Monoclinic Tl2S5 from first principles

Tl2S5 was built from Tl2Se5 (C2/m; itself a constructed crystal) by replacing Se by S.

r2SCAN: meta-GGA DFT (VASP), gave the structure
HSE06: hybrid DFT (VASP), at the r2SCAN geometry
PBEsol: plane-wave DFT (VASP), relaxed for itself

Computing times, on virtual CPUs of a shared Intel Xeon server
Method | k-points | One run
r2SCAN (VASP) | 6×6×8 | not given
r2SCAN (GPAW) | 6×6×8 | 9.4 min on 4 CPUs
PBEsol (VASP) | 6×6×8 | not given
OFR2 (VASP) | 6×6×8 | not given
TPSSh (VASP) | 3×3×5 | not given
HSE06 (VASP) | 6×6×8 | not given
One run is the wall time to compute the 7-atom cell from scratch, at fixed geometry with those k-points, plus any analysis of its bands, orbitals and charges, which differs between methods. HSE06 (VASP) takes its exact exchange from every second k-point along each axis.

A machine-learned potential finds that this structure, once disturbed, distorts and gains at least 65 meV per atom. The HSE06 k-mesh misses a band edge, which was reached by a step of 0.10 eV along the r2SCAN bands. Spin-orbit coupling is left out of the properties listed below, though the crystal holds Tl. The formation energy's elemental references include the S8 molecule.

The crystal is monoclinic (C2/m). Its primitive cell in extended XYZ format, in Å:
7
Lattice="5.162 -4.0796 0.1385 5.162 4.0796 0.1385 -2.028 0 4.054" pbc="T T T"
S 0 0 0
S 4.489 -2.334 3.124
S 3.807 2.334 1.207
S 3.807 -2.334 1.207
S 4.489 2.334 3.124
Tl 1.954 0 2.685
Tl 6.342 0 1.646

Property | Method and value
Band gap (eV) | r2SCAN gives 0.54, HSE06 gives 0.85, PBEsol gives 0.21
Formation energy (eV/atom) | r2SCAN gives −0.121, PBEsol gives −0.101
Volume per atom (Å³) | r2SCAN gives 24.72, PBEsol gives 23.08
Harmonic-mean electron mass (m_e) | r2SCAN gives 0.292

In r2SCAN the gap is indirect; the valence edge is mainly S p; the conduction edge is mainly S p and Tl p.

At 0 K, the machine-learned potential PET-MAD-S 1.6 finds it unstable, with imaginary vibration at the zone centre (down to 197i cm⁻¹).